Relaxed structures: amorphous Ga43Mg22Zn22Sn13 oxide

A learned potential made each cell by melting and quenching, and DFT then relaxed it at 0 K.

A cell of the glass, with its volume free (Ga18Mg9O57Sn6Zn9), relaxed in r2SCAN+rVV10:
99
Lattice="10.5111 0 0 0 10.5111 0 0 0 10.5111" pbc="T T T"
O 6.691 3.094 0.11
Ga 3.617 6.523 0.059
O 6.505 0.452 0.172
O 9.151 1.18 0.294
O 9.39 4.003 0.255
O 7.839 6.139 0.309
O 8.997 9.05 0.351
O 5.148 5.681 0.687
O 4.092 9.995 0.724
O 6.206 8.125 0.793
O 1.274 2.577 0.894
O 1.453 10.254 0.969
O 2.595 7.629 1.16
Mg 5.488 3.893 1.448
Sn 7.6 1.697 1.461
Mg 2.236 4.13 1.544
Ga 5.829 9.736 1.528
Ga 0.861 7.074 1.602
Sn 6.505 6.587 2.01
Ga 2.862 9.387 1.958
Ga 9.306 9.642 2.041
Zn 8.98 4.428 2.135
Ga 1.189 1.342 2.254
O 1.239 5.484 2.446
O 7.634 10.403 2.518
O 3.862 3.66 2.559
O 6.915 4.691 2.594
O 5.944 2.017 2.655
O 10.154 8.06 2.684
O 2.862 0.813 2.877
O 8.626 2.618 2.924
O 10.384 0.33 3.028
Ga 4.193 1.951 3.237
O 4.936 6.701 3.408
O 5.242 9.494 3.373
O 7.518 7.513 3.518
O 2.332 8.887 3.615
O 1.153 2.839 3.754
O 9.496 5.241 3.814
Zn 4.444 4.942 4.01
Zn 7.022 3.368 4.1
Ga 0.8 4.716 4.102
Ga 9.277 7.062 4.138
Mg 6.493 0.309 4.344
Mg 0.55 9.422 4.41
Zn 9.274 1.362 4.498
Zn 2.554 7.266 4.56
O 2.727 5.383 4.777
Sn 5.788 7.908 4.821
O 4.614 1.154 4.934
Zn 3.395 10.068 4.885
O 0.595 7.443 5.048
O 9.338 10 5.191
O 7.484 1.848 5.316
O 5.439 3.87 5.314
Ga 1.356 2.008 5.449
O 1.627 0.183 5.639
O 6.642 9.434 5.8
O 8.773 7.289 5.944
O 3.843 8.278 5.87
O 0.669 4.737 5.994
O 10.163 2.251 6.181
O 6.102 6.536 6.205
Ga 4.585 2.462 6.254
O 2.752 2.827 6.331
Ga 2.469 4.89 6.56
Ga 0.124 7.059 6.823
Sn 8.434 9.173 6.753
Mg 5.541 4.94 7.06
Ga 7.644 1.913 7.154
Ga 10.087 3.868 7.234
Zn 7.793 6.319 7.287
O 1.912 6.633 7.536
Mg 0.961 10.26 7.467
O 5.833 2.248 7.631
O 10.277 8.742 7.623
O 3.821 4.592 7.738
Ga 3.33 7.956 7.682
O 8.107 0.298 7.906
O 9.712 5.716 7.912
O 8.652 3.094 8.289
O 2.676 9.589 8.294
O 6.76 5.235 8.544
O 0.895 3.703 8.628
O 7.784 7.965 8.584
O 0.944 1.005 8.964
Mg 2.869 3.525 9.031
O 4.352 7.311 9.051
Zn 0.936 5.636 9.235
Mg 5.603 1.772 9.522
Mg 6.219 6.98 9.591
O 3.697 1.907 9.678
Zn 8.132 10.267 9.715
Ga 7.837 4.381 9.768
Sn 2.623 0.251 9.927
Sn 10.409 2.438 9.926
Ga 8.967 7.443 10.002
O 2.551 5.022 10.333
O 0.14 6.863 10.43

A cell of the glass, with its volume free (Ga18Mg10O57Sn5Zn10), relaxed in r2SCAN+rVV10:
100
Lattice="10.6787 0 0 0 10.6787 0 0 0 10.6787" pbc="T T T"
Ga 6.466 1.11 0.34
Mg 3.212 1.283 0.283
O 0.339 7.237 0.428
O 4.874 0.248 0.451
Mg 7.317 3.873 0.498
O 1.289 2.736 0.571
O 2.581 5.296 0.73
O 8.247 7.811 1.022
Ga 0.471 9.059 1.058
O 2.237 9.749 1.06
Ga 10.199 3.218 1.233
O 8.925 4.84 1.323
O 5.753 4.9 1.43
Mg 6.612 6.71 1.493
O 3.826 2.554 1.613
Ga 4.13 5.771 1.67
O 6.867 2.26 1.796
Zn 0.898 6.274 2.044
O 4.802 7.541 2.03
Sn 2.269 3.541 2.241
Ga 3.305 8.735 2.176
O 9.879 1.803 2.48
O 0.473 4.438 2.52
O 10.237 9.389 2.598
Mg 5.308 3.209 2.654
Ga 8.761 8.233 2.74
O 2.14 7.485 2.905
Ga 9.102 5.342 3.143
O 3.464 4.873 3.23
Zn 8.107 2.212 3.29
O 7.463 6.407 3.293
O 10.046 6.93 3.386
O 7.403 9.222 3.522
O 4.038 9.714 3.589
Ga 0.337 1.283 3.826
O 1.945 2.267 3.802
Zn 5.587 8.503 3.786
Mg 0.704 8.478 4.017
O 8.682 3.934 4.173
O 1.29 10.403 4.302
O 6.012 3.901 4.381
Mg 2.976 6.363 4.49
O 4.476 1.831 4.583
Ga 6.455 5.632 4.632
O 4.98 6.837 4.744
Sn 3.107 0.396 4.78
O 7.335 1.291 4.923
Ga 7.673 10.156 5.089
O 10.173 1.752 5.399
Zn 2.881 3.234 5.382
O 1.752 7.664 5.437
Sn 5.923 2.513 5.841
Zn 9.039 3.264 5.887
O 2.345 5.024 5.925
O 6.249 9.315 5.954
O 9.147 9.724 6.066
O 2.357 1.582 6.389
O 7.027 6.149 6.398
Zn 5.667 7.514 6.481
O 3.655 9.89 6.509
Ga 10.068 0.555 6.742
O 10.059 6.677 6.738
O 4.425 3.604 6.816
Zn 0.68 5.259 6.961
Sn 2.438 8.418 7.027
O 7.308 3.268 7.111
O 0.679 10.032 7.349
Ga 5.392 10.112 7.349
O 3.975 7.109 7.431
Mg 9.944 8.469 7.43
O 5.229 1.235 7.474
O 9.743 4.144 7.465
Ga 3.505 5.147 7.483
Sn 8.511 5.861 7.686
Ga 3.325 1.432 7.906
O 9.224 1.307 8.178
O 1.903 5.232 8.587
Ga 8.46 3.007 8.712
Mg 5.325 3.301 8.683
O 1.368 8.09 8.658
O 5.687 8.966 8.73
O 8.702 7.726 8.841
O 4.739 5.144 8.925
Ga 1.24 9.937 9.124
O 2.879 0.043 9.154
O 3.532 2.566 9.333
Ga 4.923 6.919 9.289
O 8.199 4.943 9.423
O 6.713 2.543 9.775
Zn 2.263 3.881 9.933
Mg 1.918 6.71 9.988
Ga 7.436 8.617 9.995
Zn 9.249 0.726 10.093
Zn 4.251 9.461 10.178
O 6.429 7.076 10.259
O 3.576 7.693 10.258
O 10.582 10.076 10.301
O 9.19 2.615 10.487
O 7.622 10.406 10.457
Mg 9.173 6.415 10.636

A cell of the glass, with its volume free (Ga18Mg9O57Sn6Zn9), relaxed in r2SCAN+rVV10:
99
Lattice="10.6385 0 0 0 10.6385 0 0 0 10.6385" pbc="T T T"
O 0.805 3.116 0.004
O 3.619 3.521 0.096
O 8.695 5.06 0.089
O 2.425 0.376 0.225
Sn 7.22 1.335 0.455
O 5.631 5.428 0.468
Ga 7.291 6.309 0.682
Zn 4.051 10.149 0.743
Mg 2.361 2.288 0.883
O 9.088 7.635 0.943
Ga 0.86 10.472 0.962
Mg 9.972 2.447 1.181
Ga 4.535 6.921 1.275
O 1.261 6.239 1.371
O 5.659 0.509 1.467
Zn 6.712 9.489 1.49
Sn 9.994 5.785 1.625
O 6.177 7.705 1.598
Zn 4.558 4.129 1.667
O 3.623 8.574 1.942
O 0.673 8.995 1.942
O 8.417 1.347 1.994
O 0.692 1.288 2.175
O 9.866 3.959 2.418
O 3.475 2.365 2.606
O 6.073 3.268 2.612
O 7.772 5.884 2.575
O 3.959 5.862 2.757
Mg 1.773 7.593 2.764
Ga 9.711 8.638 2.804
O 7.954 9.215 2.942
O 10.234 6.913 3.408
Zn 7.026 7.53 3.423
Ga 7.126 4.433 3.559
Ga 4.153 9.039 3.676
Mg 8.089 0.536 3.755
Sn 5.094 1.86 3.8
Ga 0.308 0.693 3.9
Zn 2.401 2.718 4.132
Ga 9.924 3.49 4.199
O 4.967 10.548 4.187
O 10.194 9.726 4.28
O 2.556 8.508 4.448
Ga 4.505 6.06 4.539
O 5.369 7.792 4.498
O 9.583 1.749 4.558
O 1.02 3.892 4.664
O 6.863 2.026 4.811
O 8.564 4.545 4.871
O 5.983 5.025 4.948
O 1.736 0.805 5.072
Zn 9.384 6.414 5.11
O 3.962 2.624 5.304
O 7.693 10.169 5.382
O 3.308 5.528 5.803
Ga 1.977 9.658 5.762
Mg 6.327 8.86 5.992
Ga 1.579 4.948 6.073
O 8.22 7.65 6.051
Mg 9.379 9.451 6.12
Mg 7.202 4.352 6.333
O 0.253 6.161 6.346
Sn 7.459 1.1 6.571
O 0.574 8.938 6.696
Mg 4.056 3.879 6.809
Zn 2.154 1.724 6.857
O 3.064 10.308 7.132
O 2.058 3.687 7.38
O 6.101 10.462 7.375
O 9.068 0.341 7.508
O 7.278 2.815 7.509
O 5.874 7.655 7.574
O 7.987 5.299 7.831
Ga 7.729 7.096 7.842
Sn 0.453 7.374 7.947
Ga 4.495 0.422 8.023
O 4.269 2.218 8.089
O 10 3.219 8.176
O 5.065 4.807 8.248
O 1.196 1.135 8.399
O 9.26 8.004 8.568
Ga 10.06 1.249 8.765
Ga 0.952 3.826 8.966
O 0.99 5.711 8.998
Zn 2.014 10.117 8.975
Sn 8.28 3.77 9.107
Ga 5.254 6.418 9.112
Zn 6.161 9.096 9.063
Ga 4.844 3.376 9.446
O 1.441 8.343 9.36
O 4.564 10.021 9.541
O 6.941 7.22 9.682
O 8.884 2.036 10.106
O 6.529 2.945 10.112
O 3.884 7.093 10.163
Ga 9.134 8.928 10.197
O 10.246 10.399 10.237
Mg 2.004 6.728 10.308
O 7.507 9.964 10.329

A cell of the glass, with its volume free (Ga18Mg9O55Sn5Zn9), relaxed in r2SCAN+rVV10:
96
Lattice="10.5398 0 0 0 10.5398 0 0 0 10.5398" pbc="T T T"
Mg 9.543 2.625 0.229
O 7.885 3.673 0.544
Mg 8.183 10.255 0.543
O 1.371 6.444 0.573
Mg 5.973 7.901 0.606
Ga 3.851 10.271 0.636
O 0.425 3.956 0.761
O 8.918 6.148 0.827
Sn 6.455 2.245 0.915
O 4.137 8.513 1.069
O 5.308 0.62 1.241
O 6.024 6.111 1.189
Zn 0.706 10.106 1.157
O 0.027 1.461 1.446
Sn 1.771 2.424 1.482
Ga 4.457 5.13 1.604
Ga 7.472 5.136 1.572
O 7.303 8.784 1.617
O 2.44 0.34 1.742
Sn 0.052 5.593 1.813
O 9.625 9.672 1.949
O 7.718 1.142 1.996
O 2.768 4.196 2.095
O 5.551 3.614 2.158
Ga 8.805 8.177 2.591
Zn 6.558 10.283 2.844
Ga 3.978 8.148 2.856
O 10.387 7.141 3.004
O 4.091 6.312 3.118
Mg 9.382 0.805 3.209
O 7.865 4.796 3.34
O 2.025 2.129 3.512
O 0.352 4.454 3.508
O 2.454 8.818 3.658
O 5.31 9.109 3.744
Ga 2.186 0.206 3.823
Mg 6.086 3.838 4.09
Sn 2.255 4.067 4.094
O 8.086 7.734 4.249
Zn 1.322 7.322 4.261
O 0.428 0 4.426
O 7.85 10.5 4.441
O 8.922 2.356 4.463
Ga 8.023 6.003 4.724
Ga 9.9 3.743 4.969
O 4.008 3.799 5.021
Zn 4.458 6.282 5.048
O 3.644 0.483 5.06
O 6.003 2.23 5.222
O 2.322 5.756 5.256
O 6.319 5.456 5.397
Ga 4.727 9.545 5.437
Ga 7.645 1.463 5.494
Mg 7.721 9.008 5.65
Ga 4.256 2.075 5.785
O 9.314 5.269 5.858
O 0.907 3.326 5.964
O 0.656 7.725 6.042
O 4.194 7.91 6.04
Ga 0.325 9.616 5.996
O 6.105 9.918 6.648
Zn 2.496 7.988 6.835
Mg 3.17 4.549 6.874
Zn 0.329 5.958 6.919
O 9.251 9.603 6.867
O 1.894 9.86 6.983
O 7.317 7.456 7.141
O 8.036 1.804 7.241
O 3.322 2.561 7.346
Ga 6.465 5.754 7.257
O 4.643 5.609 7.575
Sn 0.886 2.952 7.978
Ga 6.38 8.856 8.128
O 1.644 4.809 8.16
Zn 8.978 8.111 8.15
Mg 8.95 0.438 8.3
O 0.405 1.096 8.415
O 7.416 4.732 8.418
Ga 7.566 2.848 8.705
O 10.161 6.757 8.691
O 2.563 7.419 8.671
Ga 1.779 10.407 8.71
O 9.714 3.521 8.9
Zn 4.01 2.13 9.136
Ga 4.147 6.561 9.105
O 7.855 9.38 9.191
O 5.429 7.863 9.287
O 3.438 0.185 9.435
O 5.824 2.534 9.539
Zn 9.007 5.293 9.457
Ga 1.045 7.513 9.699
O 8.259 1.396 9.9
O 0.78 9.328 9.9
O 2.336 2.713 10.062
Mg 2.02 4.729 10.212
O 3.853 5.303 10.379

A cell of the glass, with its volume free (Ga18Mg9O55Sn5Zn9), relaxed in r2SCAN+rVV10:
96
Lattice="10.4297 0 0 0 10.4297 0 0 0 10.4297" pbc="T T T"
O 1.31 6.832 0.198
O 8.442 2.78 0.639
O 3.708 9.295 0.61
Zn 7.463 8.625 0.678
O 4.932 1.907 0.819
O 9.371 8.588 0.769
O 8.158 5.69 0.868
Mg 9.99 1.553 1.207
Mg 6.651 3.164 1.236
O 1.712 1.202 1.27
O 6.154 7.331 1.391
O 2.556 4.316 1.51
O 6.401 10.085 1.473
O 5.496 4.761 1.551
Mg 9.529 4.557 1.677
Ga 2.506 10.073 1.855
Zn 4.787 8.42 2.072
Zn 1.509 6.917 2.169
Ga 6.949 5.854 2.316
Ga 1.987 2.678 2.414
O 0.165 3.141 2.505
O 9.193 0.531 2.577
Ga 4.71 1.493 2.61
O 1.431 8.829 2.585
Zn 10.003 9.246 2.592
Ga 4 4.818 2.713
O 3.475 6.782 2.659
Ga 7.439 0.369 2.786
O 10.37 6.051 2.806
O 7.909 4.209 2.909
O 6.453 1.998 3.049
O 4.027 10.26 3.083
O 3.687 2.872 3.333
O 7.48 6.676 3.925
O 1.402 1.554 4.06
Ga 9.344 6.795 4.092
O 5.464 4.74 4.162
Ga 10.424 2.816 4.305
O 6.793 9.956 4.256
O 9.348 8.654 4.392
Sn 7.143 3.32 4.501
Ga 3.348 6.921 4.541
O 2.801 5.134 4.651
O 5.007 7.577 4.867
Mg 5 9.519 4.868
O 8.809 2.181 4.987
Ga 6.212 6.168 5.348
Mg 4.135 3.801 5.391
Ga 2.306 1.093 5.563
O 0.665 3.784 5.715
O 10.045 6.324 5.711
Sn 7.868 9.102 5.677
Ga 1.277 5.592 5.833
O 3.601 10.288 5.907
O 5.812 2.582 6.001
O 7.52 4.704 5.979
O 2.319 7.302 6.029
Zn 9.753 1.266 6.428
O 3.064 2.547 6.473
O 7.267 7.367 6.578
O 1.08 0.25 6.686
O 6.125 9.696 6.694
O 5.033 5.213 6.77
Zn 4.997 0.926 6.933
Mg 8.764 6.042 7.047
Mg 2.432 9.043 7.046
O 8.838 10.115 7.112
Ga 1.681 3.316 7.428
Sn 6.447 3.85 7.565
Mg 3.58 6.267 7.61
O 1.81 5.184 7.677
O 0.122 2.408 7.921
O 4.069 8.182 8.041
Ga 5.951 8.298 7.992
O 7.629 2.117 8.178
O 8.184 4.676 8.476
Zn 0.616 0.311 8.606
Ga 7.972 0.308 8.646
O 9.353 7.097 8.676
O 4.58 0.991 8.763
O 1.359 8.973 8.933
O 6.378 6.771 9.054
O 2.538 3.171 9.243
Sn 9.174 3.028 9.252
O 6.786 9.502 9.323
O 5.565 3.823 9.352
Ga 4.217 2.55 9.618
O 3.54 6.041 9.612
Ga 8.045 6.228 9.617
O 9.512 0.795 9.693
Ga 0.035 7.969 9.847
Zn 3 8.016 9.781
Sn 1.915 4.94 10.061
Mg 5.239 0.027 10.336
O 0.064 4.233 10.257
Zn 5.282 5.802 10.341

A cell of the glass, with its volume free (Ga18Mg9O57Sn6Zn9), relaxed in r2SCAN+rVV10:
99
Lattice="10.3919 0 0 0 10.3919 0 0 0 10.3919" pbc="T T T"
Ga 0.794 4.975 0.136
O 3.698 0.921 0.274
O 8.869 9.145 0.301
O 4.59 3.722 0.375
Ga 8.79 2.706 0.483
O 10.376 6.553 0.595
O 1.359 9.287 0.839
O 1.999 3.718 0.889
O 6.228 9.266 1.05
O 10.072 1.491 1.1
O 4.73 6.406 1.071
O 7.303 1.889 1.224
Ga 8.531 5.727 1.282
Ga 5.911 3.069 1.521
Ga 3.452 4.95 1.466
Ga 2.698 10.355 1.503
O 9.445 4.06 1.746
Ga 4.924 8.181 1.832
Mg 0.972 7.66 1.908
Zn 6.304 0.462 2.125
O 6.883 4.59 2.108
O 2.155 6.16 2.297
Zn 8.638 8.886 2.256
Mg 0.658 2.441 2.624
O 8.408 6.954 2.603
O 3.794 9.383 2.572
O 5.103 1.861 2.755
O 1.961 0.945 2.896
O 4.059 4.577 3.197
Mg 5.751 5.745 3.165
O 5.871 7.617 3.333
O 10.381 8.663 3.283
Zn 8.35 3.972 3.391
O 7.577 10.061 3.519
Mg 3.765 0.605 3.927
O 10.007 1.248 4.047
O 1.247 3.797 4.048
Sn 2.381 5.469 4.205
Ga 0.755 10.124 4.181
Mg 5.12 3.116 4.297
Zn 9.302 7.014 4.312
O 7.302 2.696 4.448
Ga 8.253 1.148 4.514
Ga 6.523 8.802 4.536
O 3.653 6.997 4.88
O 5.894 4.883 4.963
O 8.788 5.069 4.952
O 5.167 9.939 5.031
O 0.731 6.348 5.127
O 2.384 9.94 5.11
O 3.723 2.136 5.198
Zn 1.862 2.575 5.38
O 7.942 8.056 5.571
Mg 7.347 4.059 5.963
Sn 3.792 8.819 5.983
O 0.117 9.273 5.998
O 3.19 4.776 6.114
Ga 10.148 5.061 6.18
Sn 4.829 5.904 6.236
O 7.951 0.622 6.326
O 5.524 7.747 6.531
O 0.902 1.452 6.591
Ga 8.831 9.423 6.589
Zn 0.746 7.535 6.702
Zn 4.189 1.749 6.989
O 5.913 2.782 7.201
O 8.785 3.346 7.217
O 1.016 4.087 7.152
Mg 1.591 10.139 7.184
O 2.545 7.869 7.278
O 7.034 5.495 7.379
Ga 7.144 7.345 7.459
O 3.628 10.345 7.499
O 9.733 6.267 7.62
Ga 2.639 4.765 7.925
Sn 7.395 1.719 8.016
Sn 0.147 2.492 8.055
O 8.31 8.648 8.165
O 4.492 5.601 8.307
O 3.42 3.104 8.445
Ga 8.381 4.789 8.617
O 0.552 9.029 8.727
O 9.158 1.157 8.878
Mg 5.371 3.846 8.889
O 6.343 0.303 8.967
O 6.261 7.756 9.105
Zn 2.089 7.907 9.249
O 1.378 1.451 9.332
Zn 4.428 10.125 9.258
O 7.341 3.324 9.445
O 2.04 5.808 9.361
Mg 9.527 7.488 9.36
O 9.971 3.844 9.57
Ga 4.763 6.913 9.639
Ga 7.17 9.236 9.813
O 8.101 6.057 9.931
O 3.767 8.426 10.02
Ga 2.872 2.459 10.115
Sn 0.041 0.025 10.18
